Relaxed point defects in LiSiSe2 (P2/m)

Each is one defect in a periodic cell, named by the atoms that it adds and removes. Nearby atoms may have rearranged, and its site needn't be the most stable one. Unless it was free, the lattice is the bulk crystal's, which may come from another functional.

One Si vacancy (Li12Se24Si11, charge +2), loosely relaxed in r2SCAN:
47
Lattice="-6.7616 7.285 -0.035 -2.8777 -7.285 -7.266 -3.8839 -7.285 7.231" pbc="T T T"
Se -9.333 0.023 -6.172
Se -7.317 -3.268 -5.493
Se -4.025 -5.477 -5.368
Se -3.992 -9.065 -5.321
Li -8.165 -5.445 -3.622
Li -8.457 -1.934 -3.487
Li -8.457 1.974 -3.457
Se -5.654 -9.124 -2.042
Se -5.66 -5.459 -2.03
Se -5.639 -1.793 -1.991
Se -5.674 1.848 -2.018
Se -9.012 0.01 -1.864
Se -9.007 -7.3 -1.718
Se -8.992 -3.651 -1.733
Se -2.288 -3.58 -1.686
Si -6.892 -10.933 -1.216
Si -6.857 -7.296 -1.164
Si -6.894 0.018 -1.177
Si -6.913 3.639 -1.163
Si -6.843 -3.626 -1.147
Li -9.882 -9.26 -0.227
Li -9.827 -5.39 -0.094
Li -3.361 -5.49 0.006
Li -10.02 -1.863 0.016
Li -3.451 -1.786 0.024
Li -3.426 1.893 -0.046
Si -6.541 -10.961 1.073
Si -6.483 -7.329 1.117
Si -6.497 -3.639 1.139
Si -6.557 0.039 1.118
Si -6.539 3.68 1.114
Se -4.435 0.112 1.745
Se -4.37 -7.41 1.775
Se -11.231 -4.015 1.755
Se -4.368 -3.658 1.757
Se -7.732 -9.159 1.978
Se -7.7 -5.502 1.98
Se -7.738 -1.813 1.978
Se -7.732 1.886 2.026
Li -5.265 -5.497 3.535
Li -5.339 -9.169 3.594
Li -5.266 -1.79 3.582
Se -9.547 -1.807 5.26
Se -9.519 1.777 5.268
Se -6.115 -3.693 5.371
Se -6.163 -7.28 5.489
Si -4.053 -7.292 5.972

One Si vacancy (Li12Se24Si11, charge +4), loosely relaxed in r2SCAN:
47
Lattice="-6.7616 7.285 -0.035 -2.8777 -7.285 -7.266 -3.8839 -7.285 7.231" pbc="T T T"
Se -9.413 0.046 -6.098
Se -7.487 -3.237 -5.433
Se -4.05 -5.42 -5.304
Li -8.127 -5.359 -3.774
Li -8.454 2.023 -3.356
Li -8.364 -1.953 -3.331
Se -5.534 -9.174 -2.077
Se -5.785 -5.564 -2.099
Se -12.213 -5.471 -1.959
Se -5.761 -1.806 -2.04
Se -5.787 1.927 -2.008
Se -9.099 0.028 -1.875
Se -2.373 -3.296 -1.798
Se -8.986 -7.96 -1.746
Se -9.053 -3.855 -1.746
Si -6.839 -7.456 -1.173
Si -6.901 -3.704 -1.172
Si -6.98 0.039 -1.194
Si -7.029 3.743 -1.174
Si -6.659 -10.934 -1.129
Li -3.406 -5.471 -0.12
Li -9.813 -5.491 0.047
Li -9.95 -1.965 -0.018
Li -3.656 -1.788 0.002
Li -9.685 -9.326 0.313
Li -3.717 2.048 0.261
Si -6.467 -7.353 1.112
Si -6.552 -3.675 1.11
Si -6.646 0.034 1.095
Si -6.704 3.735 1.107
Si -6.488 -10.978 1.178
Se -4.38 -3.671 1.64
Se -4.32 -7.457 1.652
Se -4.503 0.113 1.702
Se -11.181 -4.096 1.821
Se -1.303 -1.717 1.856
Se -7.703 -5.552 1.972
Se -7.772 -1.852 1.965
Se -7.831 1.886 1.982
Se -7.651 -9.168 2.083
Li -4.762 -5.553 3.27
Li -5.036 -1.807 3.335
Li -5.001 -9.298 3.394
Se -9.689 -1.684 5.215
Se -6.105 -6.478 5.443
Se -6.013 -3.801 5.464
Si -4 -7.109 6.044

One Si vacancy (Li12Se24Si11, charge -2), relaxed in r2SCAN:
47
Lattice="-6.7616 7.285 -0.035 -2.8777 -7.285 -7.266 -3.8839 -7.285 7.231" pbc="T T T"
Se -3.911 -5.458 -5.575
Se -7.419 -3.665 -5.507
Li -8.494 -1.665 -4.094
Li -8.448 1.698 -4.036
Li -8.233 -5.471 -3.705
Se -5.674 -9.059 -2.103
Se -5.699 -5.442 -2.072
Se -5.683 1.762 -2.066
Se -5.684 -1.827 -2.02
Se -9.022 -7.274 -1.867
Se -9.045 -0.023 -1.881
Se -12.475 -5.478 -1.811
Se -2.273 -3.683 -1.833
Se -9.057 -3.629 -1.821
Se -1.992 0.004 -1.284
Si -6.879 -10.875 -1.18
Si -6.914 -7.274 -1.22
Si -6.935 -3.63 -1.21
Si -6.927 -0.013 -1.218
Si -6.901 3.591 -1.203
Li -10.317 -9.172 -0.178
Li -10.261 -5.4 -0.132
Li -3.343 -5.442 -0.052
Li -10.14 -1.842 -0.059
Li -3.193 -1.886 0.068
Li -3.234 1.87 0.082
Si -6.637 -10.859 1.103
Si -6.613 -7.276 1.085
Si -6.6 -3.664 1.082
Si -6.625 -0.023 1.086
Si -6.676 3.603 1.084
Se -11.559 -7.285 1.152
Se -4.491 -3.669 1.73
Se -11.269 -3.588 1.74
Se -1.072 -1.85 1.75
Se -4.521 -0.025 1.748
Se -4.501 -7.264 1.757
Se -7.864 -9.039 1.943
Se -7.861 -5.466 1.884
Se -7.847 -1.855 1.926
Se -7.868 1.75 1.965
Li -5.307 -1.822 3.59
Li -5.078 -8.999 3.899
Li -5.079 -5.604 3.92
Se -6.126 -3.628 5.398
Se -9.62 -1.81 5.437
Si -3.861 -7.2 7.137

One Si vacancy (Li12Se24Si11, charge -4), relaxed in r2SCAN:
47
Lattice="-6.7616 7.285 -0.035 -2.8777 -7.285 -7.266 -3.8839 -7.285 7.231" pbc="T T T"
Se -7.42 -3.726 -5.531
Se -3.926 -5.326 -5.431
Li -8.382 -1.636 -4.175
Li -8.319 1.654 -4.112
Li -8.261 -5.467 -3.701
Se -5.719 -5.423 -2.053
Se -5.68 1.708 -2.067
Se -5.682 -8.974 -2.036
Se -5.692 -1.867 -2.033
Se -9.039 -7.247 -1.866
Se -12.43 -5.346 -1.883
Se -9.071 -3.651 -1.788
Se -2.275 -3.748 -1.83
Se -9.03 -0.059 -1.795
Se -2.278 0 -1.519
Si -6.943 -7.219 -1.178
Si -6.952 -3.626 -1.186
Si -6.894 -0.053 -1.203
Si -6.892 3.539 -1.221
Si -6.841 -10.861 -1.149
Li -10.402 -9.109 -0.059
Li -3.127 -1.853 -0.06
Li -10.208 -1.827 -0.059
Li -3.312 -5.453 -0.017
Li -10.395 -5.433 -0.004
Li -3.115 1.833 -0.01
Si -6.632 -10.821 1.141
Si -6.63 -7.227 1.125
Si -6.573 -3.654 1.1
Si -6.576 -0.063 1.101
Si -6.68 3.578 1.069
Se -11.246 -7.282 1.453
Se -4.498 -7.221 1.731
Se -4.451 -3.628 1.697
Se -11.248 -3.53 1.75
Se -1.09 -1.941 1.812
Se -4.483 -0.034 1.794
Se -7.834 -5.411 1.95
Se -7.846 -8.991 1.981
Se -7.804 -1.859 1.972
Se -7.84 1.691 1.957
Li -5.265 -1.815 3.624
Li -5.191 -8.927 4.044
Li -5.141 -5.652 4.107
Se -6.101 -3.558 5.449
Se -9.593 -1.955 5.356
Si -3.886 -7.281 7.229

One Si vacancy (Li12Se24Si11, charge +1, atomic moments summing to 0.6 μB), relaxed in r2SCAN:
47
Lattice="-6.7616 7.285 -0.035 -2.8777 -7.285 -7.266 -3.8839 -7.285 7.231" pbc="T T T"
Se -9.178 0.173 -6.158
Se -7.355 -3.348 -5.497
Se -3.928 -5.439 -5.352
Li -8.175 -5.46 -3.664
Li -8.606 -1.933 -3.589
Li -8.421 2.001 -3.506
Se -5.677 -9.071 -2.059
Se -5.697 -5.475 -2.083
Se -5.637 -1.832 -2.034
Se -5.655 1.855 -2.016
Se -8.978 0.025 -1.89
Se -9.012 -3.638 -1.758
Se -9.053 -7.288 -1.721
Se -2.267 -3.572 -1.701
Si -6.873 -10.902 -1.215
Si -6.901 -7.278 -1.166
Si -6.861 -3.64 -1.183
Si -6.856 -0.008 -1.211
Si -6.901 3.637 -1.116
Li -10.032 -9.271 -0.275
Li -9.964 -5.36 -0.144
Li -3.324 -5.474 0.007
Li -10.027 -1.837 0
Li -3.384 1.888 0.01
Li -3.276 -1.828 0.129
Si -6.526 -10.913 1.079
Si -6.514 -7.297 1.112
Si -6.526 -3.668 1.108
Si -6.534 -0.039 1.085
Si -6.62 3.625 1.176
Se -4.392 -7.357 1.75
Se -11.191 -3.861 1.744
Se -4.404 -3.677 1.748
Se -4.415 0.053 1.739
Se -7.724 -9.125 1.981
Se -7.741 -5.494 1.978
Se -7.749 -1.854 1.955
Se -7.739 1.734 1.986
Se -1.218 -2.093 2.127
Li -5.267 -9.11 3.635
Li -5.234 -5.494 3.578
Li -5.263 -1.82 3.575
Se -9.539 1.847 5.158
Se -9.527 -1.785 5.322
Se -6.112 -3.685 5.399
Se -6.097 -7.264 5.564
Si -3.98 -7.223 6.096

One Si vacancy (Li12Se24Si11, charge +3, atomic moments summing to 0.7 μB), loosely relaxed in r2SCAN:
47
Lattice="-6.7616 7.285 -0.035 -2.8777 -7.285 -7.266 -3.8839 -7.285 7.231" pbc="T T T"
Se -9.338 0.017 -6.146
Se -7.359 -3.279 -5.476
Se -4.037 -9.046 -5.334
Se -4.022 -5.482 -5.334
Li -8.116 -5.403 -3.689
Li -8.401 1.999 -3.454
Li -8.312 -1.907 -3.43
Se -5.656 -9.15 -2.071
Se -5.685 -5.478 -2.04
Se -5.708 -1.785 -2.022
Se -5.728 1.868 -2.027
Se -9.021 -3.701 -1.752
Se -9.056 0.053 -1.849
Se -9.018 -7.41 -1.737
Se -2.308 -3.449 -1.733
Si -6.857 -10.954 -1.198
Si -6.855 -7.333 -1.171
Si -6.87 -3.646 -1.151
Si -6.931 0.033 -1.163
Si -6.931 3.674 -1.155
Li -9.776 -9.296 -0.04
Li -3.418 -5.472 -0.004
Li -9.783 -5.442 -0.036
Li -10.046 -1.892 0.004
Li -3.501 -1.753 0.066
Li -3.527 1.941 0.09
Si -6.534 -10.985 1.093
Si -6.491 -7.325 1.112
Si -6.525 -3.64 1.135
Si -6.593 0.037 1.129
Si -6.588 3.696 1.127
Se -4.366 -7.409 1.733
Se -11.211 -4.021 1.747
Se -4.383 -3.651 1.731
Se -4.461 0.114 1.744
Se -7.718 -9.168 1.97
Se -7.717 -5.508 1.977
Se -7.76 -1.824 1.985
Se -7.765 1.888 2.017
Li -5.115 -5.507 3.442
Li -5.126 -9.216 3.486
Li -5.195 -1.796 3.497
Se -9.565 -1.79 5.245
Se -9.517 1.771 5.242
Se -6.12 -3.759 5.405
Se -6.175 -7.191 5.477
Si -4.041 -7.276 5.998

One Si vacancy (Li12Se24Si11, charge -1, atomic moments summing to 0.7 μB), loosely relaxed in r2SCAN:
47
Lattice="-6.7616 7.285 -0.035 -2.8777 -7.285 -7.266 -3.8839 -7.285 7.231" pbc="T T T"
Se -3.926 -5.492 -5.598
Se -7.42 -3.601 -5.506
Li -8.558 -1.66 -4.002
Li -8.508 1.704 -3.971
Li -8.239 -5.455 -3.695
Se -5.688 -9.082 -2.121
Se -5.689 -5.451 -2.084
Se -5.679 1.796 -2.058
Se -5.691 -1.809 -1.996
Se -9.022 -7.308 -1.87
Se -9.049 0.021 -1.865
Se -12.462 -5.514 -1.793
Se -9.049 -3.614 -1.843
Se -2.273 -3.617 -1.831
Se -1.978 -0.001 -1.307
Si -6.87 -10.903 -1.191
Si -6.905 -7.283 -1.226
Si -6.925 -3.638 -1.213
Si -6.921 0.017 -1.205
Si -6.891 3.62 -1.202
Li -10.268 -9.167 -0.216
Li -10.205 -5.437 -0.18
Si -6.752 -14.489 -0.09
Li -10.134 -1.86 -0.066
Li -3.354 -5.427 -0.043
Li -3.271 -1.865 0.107
Li -3.302 1.871 0.104
Si -6.642 -10.88 1.089
Si -6.612 -7.305 1.078
Si -6.608 -3.651 1.081
Si -6.631 -0.005 1.098
Si -6.681 3.633 1.081
Se -11.57 -7.294 1.192
Se -4.489 -7.312 1.744
Se -11.265 -3.664 1.718
Se -4.491 -3.685 1.733
Se -1.08 -1.79 1.712
Se -4.519 0.012 1.757
Se -7.861 -9.071 1.946
Se -7.85 -5.479 1.86
Se -7.849 -1.84 1.949
Se -7.862 1.784 1.979
Li -5.299 -1.836 3.573
Li -5.029 -9.001 3.846
Li -5.006 -5.629 3.861
Se -6.124 -3.699 5.39
Se -9.608 -1.782 5.445

One Si vacancy (Li12Se24Si11, charge -3, atomic moments summing to 0.6 μB), relaxed in r2SCAN:
47
Lattice="-6.7616 7.285 -0.035 -2.8777 -7.285 -7.266 -3.8839 -7.285 7.231" pbc="T T T"
Se -3.92 -5.396 -5.492
Se -7.413 -3.691 -5.505
Li -8.411 -1.633 -4.136
Li -8.367 1.669 -4.082
Li -8.248 -5.465 -3.688
Se -5.67 -9.016 -2.055
Se -5.705 -5.43 -2.051
Se -5.684 -1.848 -2.013
Se -5.674 1.727 -2.047
Se -9.026 -7.262 -1.856
Se -12.451 -5.413 -1.828
Se -2.264 -3.726 -1.833
Se -9.063 -3.638 -1.794
Se -9.031 -0.043 -1.829
Se -2.116 -0.002 -1.375
Si -6.854 -10.875 -1.155
Si -6.923 -7.246 -1.19
Si -6.943 -3.63 -1.185
Si -6.908 -0.037 -1.191
Si -6.887 3.567 -1.208
Li -10.331 -9.139 -0.107
Li -10.328 -5.403 -0.062
Li -10.188 -1.829 -0.055
Si -6.761 -14.565 -0.036
Li -3.332 -5.452 -0.021
Li -3.191 -1.878 -0.01
Li -3.186 1.859 0.034
Si -6.635 -10.845 1.132
Si -6.616 -7.247 1.115
Si -6.581 -3.651 1.103
Si -6.599 -0.032 1.114
Si -6.667 3.591 1.078
Se -11.411 -7.279 1.298
Se -4.462 -3.642 1.71
Se -4.495 -7.237 1.76
Se -11.258 -3.553 1.754
Se -1.068 -1.873 1.755
Se -4.497 -0.019 1.783
Se -7.84 -5.433 1.928
Se -7.855 -9.01 1.969
Se -7.817 -1.85 1.969
Se -7.855 1.735 1.981
Li -5.278 -1.816 3.612
Li -5.149 -8.945 4.011
Li -5.11 -5.654 4.066
Se -6.107 -3.592 5.425
Se -9.599 -1.883 5.417

One Se vacancy (Li12Se23Si12, charge +2), loosely relaxed in r2SCAN:
47
Lattice="-6.7616 7.285 -0.035 -2.8777 -7.285 -7.266 -3.8839 -7.285 7.231" pbc="T T T"
Si -3.637 -7.284 -6.419
Se -7.38 -3.245 -5.547
Se -4.035 -9.124 -5.117
Se -4.04 -5.421 -5.145
Li -8.193 -5.419 -3.669
Li -8.41 -1.857 -3.524
Li -8.484 1.932 -3.524
Se -5.698 -9.144 -1.977
Se -5.719 -5.48 -2.022
Se -5.693 -1.792 -2.035
Se -5.692 1.864 -1.979
Se -9.058 -7.329 -1.752
Se -9.042 -3.636 -1.81
Se -2.3 -3.492 -1.834
Se -9.046 0.04 -1.838
Si -6.927 -10.997 -1.244
Si -6.916 -7.309 -1.152
Si -6.908 -3.629 -1.189
Si -6.923 0.026 -1.184
Si -6.949 3.685 -1.208
Se -2.1 0.028 -1.078
Li -9.886 -9.296 -0.271
Li -9.828 -5.398 -0.151
Li -3.365 -5.459 -0.03
Li -10.097 -1.881 0.008
Li -3.593 -1.912 0.04
Li -3.572 2.094 0.185
Si -6.608 -11.046 1.048
Si -6.555 -7.33 1.124
Si -6.589 -3.654 1.101
Si -6.581 0.037 1.096
Si -6.62 3.771 1.081
Se -11.251 -4.039 1.647
Se -4.452 -3.651 1.7
Se -4.463 0.095 1.743
Se -4.447 -7.39 1.823
Se -7.77 -9.187 1.906
Se -7.764 1.895 1.924
Se -7.79 -5.503 1.965
Se -7.78 -1.809 1.956
Li -5.101 -9.394 3.357
Li -5.128 -5.41 3.43
Li -5.326 -1.821 3.578
Se -9.501 1.836 5.041
Se -9.517 -1.871 5.069
Se -6.149 -3.789 5.321
Si -10.433 -0.008 6.013

One Se vacancy (Li12Se23Si12, charge -2), relaxed in r2SCAN:
47
Lattice="-6.7616 7.285 -0.035 -2.8777 -7.285 -7.266 -3.8839 -7.285 7.231" pbc="T T T"
Si -2.989 -7.071 -5.793
Se -7.321 -3.697 -5.568
Se -7.437 -0.02 -5.589
Li -8.035 1.847 -3.877
Li -8.249 -1.805 -3.818
Li -8.176 -5.474 -3.707
Se -5.674 -5.449 -2.133
Se -5.704 -1.839 -2.115
Se -5.706 1.808 -2.085
Se -5.727 -9.103 -1.989
Se -9.025 -7.256 -1.854
Se -9.037 -3.647 -1.86
Se -2.271 -3.667 -1.812
Se -9.031 -0.01 -1.834
Se -2.295 -0.019 -1.748
Si -6.907 -7.245 -1.203
Si -6.917 -3.648 -1.248
Si -6.91 -0.034 -1.228
Si -6.919 3.636 -1.185
Si -6.944 -10.914 -0.942
Li -3.53 1.827 -0.244
Li -10.249 -1.838 -0.097
Li -10.134 -9.052 -0.009
Li -10.315 -5.456 0.001
Li -3.336 -5.471 -0.042
Li -3.207 -1.838 0.014
Si -6.564 -3.636 1.044
Si -6.591 -7.232 1.085
Si -6.529 -0.052 1.059
Si -6.584 3.565 1.095
Si -6.763 -11.087 1.386
Se -11.23 -3.557 1.64
Se -4.455 -7.227 1.703
Se -4.448 -3.638 1.689
Se -4.411 -0.013 1.693
Se -7.807 -5.396 1.889
Se -7.759 -1.833 1.924
Se -7.774 1.709 1.921
Se -7.813 -8.948 1.953
Se -7.825 5.255 1.962
Li -5.29 -9.082 3.543
Li -5.247 -1.855 3.643
Li -5.222 -5.457 3.71
Se -9.619 -1.788 5.282
Se -9.654 1.82 5.323
Se -6.159 -3.606 5.499
Si -4.102 -7.274 6.353

One Se vacancy (Li12Se23Si12, charge +1, atomic moments summing to 0.5 μB), loosely relaxed in r2SCAN:
47
Lattice="-6.7616 7.285 -0.035 -2.8777 -7.285 -7.266 -3.8839 -7.285 7.231" pbc="T T T"
Si -4.039 -7.295 -6.452
Se -7.342 -3.315 -5.542
Se -4.062 -5.269 -5.183
Se -4.048 -9.288 -5.122
Li -8.16 -5.432 -3.693
Li -8.523 -1.89 -3.608
Li -8.576 1.938 -3.584
Se -5.686 -9.11 -1.985
Se -5.716 -5.471 -2.045
Se -5.659 -1.813 -2.026
Se -5.651 1.845 -1.976
Se -9.004 0.017 -1.863
Se -9.028 -3.635 -1.808
Se -2.282 -3.568 -1.778
Se -9.044 -7.306 -1.717
Se -2.245 0.027 -1.524
Si -6.898 -10.957 -1.197
Si -6.894 -3.629 -1.185
Si -6.885 0.008 -1.186
Si -6.925 3.642 -1.166
Si -6.897 -7.286 -1.133
Li -9.919 -9.283 -0.25
Li -9.841 -5.367 -0.128
Li -3.339 -5.472 -0.027
Li -10.101 -1.875 -0.015
Li -3.544 -1.892 -0.026
Li -3.509 2.027 0.093
Si -6.585 -10.968 1.097
Si -6.512 -7.287 1.139
Si -6.567 -3.663 1.104
Si -6.552 -0.011 1.104
Si -6.597 3.705 1.123
Se -11.219 -3.97 1.688
Se -4.431 -3.652 1.691
Se -4.419 0.055 1.726
Se -4.384 -7.354 1.781
Se -7.712 -9.098 1.969
Se -7.765 -5.484 1.978
Se -7.755 -1.842 1.971
Se -7.711 1.815 1.969
Li -5.094 -9.296 3.459
Li -5.079 -5.427 3.505
Li -5.28 -1.82 3.574
Se -9.526 1.813 5.147
Se -9.565 -1.847 5.15
Se -6.113 -3.718 5.344
Si -3.873 -7.29 6.1

One Se vacancy (Li12Se23Si12, charge -1, atomic moments summing to 0.5 μB), relaxed in r2SCAN:
47
Lattice="-6.7616 7.285 -0.035 -2.8777 -7.285 -7.266 -3.8839 -7.285 7.231" pbc="T T T"
Si -9.573 0.225 -5.997
Se -7.325 -3.655 -5.563
Se -7.358 -0.002 -5.555
Se -3.91 -9.129 -5.268
Li -8.23 -1.804 -3.753
Li -8.065 1.83 -3.773
Li -8.183 -5.463 -3.686
Se -5.694 -5.462 -2.087
Se -5.725 -1.823 -2.064
Se -5.735 -9.127 -1.984
Se -5.726 1.826 -2.049
Se -9.041 -7.276 -1.837
Se -2.295 -3.65 -1.793
Se -9.048 -3.645 -1.834
Se -9.06 0.002 -1.83
Si -6.925 -7.271 -1.181
Si -6.928 -3.651 -1.208
Si -6.943 -0.012 -1.197
Si -6.944 3.658 -1.173
Si -6.95 -10.955 -1.044
Li -3.565 1.826 -0.236
Li -10.135 -9.091 -0.057
Li -10.23 -1.836 -0.118
Li -10.225 -5.462 -0.035
Li -3.355 -5.471 -0.028
Li -3.259 -1.822 0.028
Si -6.59 -7.295 1.106
Si -6.568 -3.649 1.083
Si -6.564 -0.009 1.088
Si -6.584 3.654 1.109
Si -6.69 -11.122 1.266
Se -4.454 -7.282 1.709
Se -11.236 -3.626 1.671
Se -4.446 -3.646 1.714
Se -4.438 0.009 1.7
Se -7.792 -5.447 1.937
Se -7.776 -1.827 1.945
Se -7.788 1.798 1.942
Se -7.804 -9.078 1.961
Li -5.319 -9.102 3.56
Li -5.273 -1.842 3.622
Li -5.244 -5.47 3.657
Se -9.614 -1.794 5.249
Se -9.625 1.818 5.232
Se -6.174 -7.297 5.476
Se -6.172 -3.632 5.468
Si -4.074 -7.262 6.225

One interstitial Si atom (Li12Se24Si13, charge +2), relaxed in r2SCAN:
49
Lattice="-6.7616 7.285 -0.035 -2.8777 -7.285 -7.266 -3.8839 -7.285 7.231" pbc="T T T"
Si -3.069 -7.202 -6.077
Se -7.396 -3.685 -5.646
Se -4.431 -5.372 -5.533
Se -4.063 -9.131 -5.272
Si -7.994 0.712 -4.864
Li -8.179 -5.485 -3.773
Li -7.607 -2.088 -3.759
Li -3.415 -5.156 -3.142
Se -8.759 0.031 -2.7
Se -5.616 1.936 -2.088
Se -5.599 -9.127 -1.998
Se -5.695 -5.469 -1.959
Se -5.549 -1.819 -2.018
Se -8.97 -7.245 -1.918
Se -8.942 -3.529 -1.725
Se -2.366 -3.642 -1.542
Si -6.802 0.071 -1.409
Si -6.878 -10.932 -1.228
Si -6.891 -7.349 -1.18
Si -6.946 3.635 -1.176
Si -6.818 -3.581 -1.097
Li -10.282 -9.158 -0.342
Li -3.526 1.853 -0.266
Li -10.166 -1.92 -0.108
Li -9.658 -5.599 -0.001
Li -3.319 -1.802 0.083
Li -3.353 -5.333 0.355
Si -6.71 0.013 0.958
Si -6.732 -11.044 1.084
Si -6.46 -7.341 1.098
Si -6.652 3.66 1.098
Si -6.443 -3.608 1.172
Se -4.573 0.015 1.507
Se -4.305 -7.467 1.643
Se -10.107 -7.642 1.809
Se -4.361 -3.594 1.901
Se -7.814 -1.818 1.904
Se -7.857 1.816 1.925
Se -7.627 -5.459 1.952
Se -11.469 -4.294 2.007
Se -7.506 -9.181 2.144
Li -5.377 -1.754 3.526
Li -5.234 -5.463 3.62
Li -5.347 -9.125 3.741
Se -9.64 -1.81 5.199
Se -9.545 1.798 5.236
Se -6.164 -7.277 5.393
Se -6.113 -3.606 5.394
Si -4.069 -7.261 6.09

One interstitial Si atom (Li12Se24Si13, charge +4), loosely relaxed in r2SCAN:
49
Lattice="-6.7616 7.285 -0.035 -2.8777 -7.285 -7.266 -3.8839 -7.285 7.231" pbc="T T T"
Si -9.445 -0.068 -6.14
Se -7.114 -3.735 -5.456
Se -7.204 0.132 -5.312
Se -3.898 -5.607 -5.186
Se -10.577 -1.87 -5.219
Si -6.228 -1.808 -4.651
Li -8.278 -5.593 -3.575
Li -8.433 1.985 -3.442
Li -9.102 -1.736 -3.145
Se -5.864 -1.802 -2.269
Se -5.714 1.84 -2.106
Se -5.701 -9.141 -2.018
Se -5.744 -5.514 -2.033
Se -9.077 -7.318 -1.836
Se -9.133 -3.72 -1.767
Se -2.241 -3.577 -1.585
Se -9.172 0.143 -1.646
Si -6.954 -10.952 -1.225
Si -6.961 -7.355 -1.201
Si -6.998 -3.73 -1.219
Si -7.012 0.118 -1.216
Si -6.844 3.662 -1.188
Li -10.167 -9.254 -0.762
Li -3.33 1.691 -0.338
Li -10.02 -5.469 -0.125
Li -10.208 -1.845 0.027
Li -3.404 -5.396 0.118
Li -3.143 -1.769 0.175
Si -6.634 -11.102 1.072
Si -6.604 -7.133 1.072
Si -6.522 -3.53 1.065
Si -6.501 -0.015 1.058
Si -6.538 3.631 1.12
Se -4.379 0.134 1.639
Se -4.415 -3.59 1.704
Se -4.542 -7.344 1.783
Se -11.325 -3.729 1.757
Se -7.819 -5.335 1.875
Se -7.75 -1.764 1.959
Se -7.673 1.822 1.989
Se -7.779 -9.119 2.115
Li -5.213 -5.491 3.537
Li -5.298 -1.836 3.548
Li -5.23 -9.137 3.727
Se -9.512 -1.839 5.141
Se -6.153 -3.77 5.293
Se -9.51 1.826 5.264
Se -6.056 -7.35 5.496
Si -3.933 -7.304 6.07

One interstitial Si atom (Li12Se24Si13, charge -2), loosely relaxed in r2SCAN:
49
Lattice="-6.7616 7.285 -0.035 -2.8777 -7.285 -7.266 -3.8839 -7.285 7.231" pbc="T T T"
Si -9.367 -0.137 -6.175
Se -7.439 -3.65 -5.637
Se -7.258 -0.068 -5.529
Se -3.934 -9.167 -5.314
Se -3.862 -5.727 -5.257
Li -8.179 -1.877 -3.673
Li -8.231 1.805 -3.745
Li -7.849 -5.563 -3.41
Se -5.784 -1.743 -2.076
Se -5.802 1.809 -2.146
Se -5.671 -5.31 -1.984
Se -5.804 -9.24 -1.927
Se -2.345 -3.63 -1.874
Se -9.121 -0.004 -1.895
Se -9.095 -7.315 -1.809
Se -9.042 -3.654 -1.805
Se -2.204 -0.006 -1.652
Si -6.851 -11.236 -1.33
Si -6.877 -3.622 -1.222
Si -7.006 0.022 -1.243
Si -7.009 3.585 -1.238
Si -7.483 -8.256 -0.568
Li -10.472 -9.116 -0.302
Li -3.611 -5.398 -0.256
Li -10.318 -1.847 -0.193
Li -3.35 -1.804 -0.052
Li -9.916 -5.453 0.036
Li -3.201 1.896 0.064
Si -6.671 -11.191 0.96
Si -6.525 -3.439 1.034
Si -6.636 0.085 1.042
Si -8.372 -9.671 1.094
Si -6.68 3.571 1.052
Si -6.558 -7.08 1.204
Se -4.373 -7.187 1.602
Se -11.317 -3.651 1.639
Se -4.397 -3.526 1.675
Se -4.515 0.077 1.678
Se -7.947 1.815 1.84
Se -7.716 -5.165 1.923
Se -7.784 -1.703 1.948
Se -7.657 -8.279 2.826
Li -5.299 -9.093 3.496
Li -5.192 -5.477 3.459
Li -5.298 -1.775 3.592
Se -9.526 1.58 4.955
Se -9.609 -1.949 5.122
Se -6.106 -3.789 5.252
Si -3.955 -7.38 6.067

One interstitial Si atom (Li12Se24Si13, charge -4), loosely relaxed in r2SCAN:
49
Lattice="-6.7616 7.285 -0.035 -2.8777 -7.285 -7.266 -3.8839 -7.285 7.231" pbc="T T T"
Si -2.617 -6.367 -6.22
Se -7.499 -3.66 -5.489
Se -4.216 -6.069 -4.7
Li -8.529 -1.713 -3.92
Li -8.387 1.882 -3.681
Li -7.94 -5.59 -3.377
Se -5.758 -9.019 -2.234
Se -5.873 -1.785 -2.194
Se -5.813 1.791 -2.136
Se -5.797 -5.329 -1.872
Se -9.149 -3.671 -1.793
Se -2.324 -3.589 -1.836
Se -9.121 0.009 -1.839
Se -9.163 -7.364 -1.746
Si -6.561 -11.14 -1.649
Se -2.294 0.033 -1.613
Si -6.986 -3.584 -1.225
Si -6.992 -0.025 -1.249
Si -6.995 3.553 -1.149
Si -7.462 -8.375 -0.691
Li -3.638 -5.363 -0.285
Li -10.355 -1.799 -0.305
Li -10.578 -9.042 0.029
Li -9.832 -5.442 0.191
Li -3.064 -1.778 0.166
Si -6.292 -11.354 0.605
Li -2.913 2.002 0.558
Si -8.188 -10.013 0.846
Si -6.573 -3.508 1.03
Si -6.617 -0.023 1.038
Si -6.557 -7.218 1.114
Si -6.747 3.541 1.135
Se -4.375 -7.18 1.519
Se -4.431 -3.553 1.591
Se -11.123 -3.497 1.598
Se -11.268 -7.149 1.726
Se -4.512 0.063 1.709
Se -7.93 1.679 1.802
Se -7.707 -5.311 1.899
Se -1.142 -2.042 1.944
Se -7.757 -1.783 2.039
Se -7.585 -8.578 2.662
Li -5.145 -5.527 3.393
Li -5.247 -9.105 3.545
Li -5.275 -1.758 3.533
Se -9.556 1.454 4.678
Se -5.889 -3.785 5.13
Se -9.641 -1.894 5.342
Si -4.043 -7.243 6.16
